Relaxed crystal structures

Sc2NiGe (P21/m), relaxed in PBEsol:
{"group": "P2_1/m", "cell": {"a": 5.365, "b": 3.978, "c": 6.937, "beta": 110.38}, "sites": [["Sc", "2e", 0.2056, 0.25, 0.4415], ["Sc", "2e", 0.2253, 0.25, 0.912], ["Ni", "2e", 0.6345, 0.25, 0.2898], ["Ge", "2e", 0.6685, 0.25, 0.7881]]}

Sc2InTe (R-3m), relaxed in r2SCAN:
{"group": "R-3m", "cell": {"a": 3.929, "c": 22.67}, "sites": [["Sc", "6c", 0, 0, 0.2483], ["In", "3a", 0, 0, 0], ["Te", "3b", 0, 0, 0.5]]}

Sc2SbTe (P-6m2), relaxed in r2SCAN:
{"group": "P-6m2", "cell": {"a": 4.184, "c": 6.842}, "sites": [["Sc", "2g", 0, 0, 0.2427], ["Sb", "1c", "1/3", "2/3", 0], ["Te", "1f", "2/3", "1/3", 0.5]]}
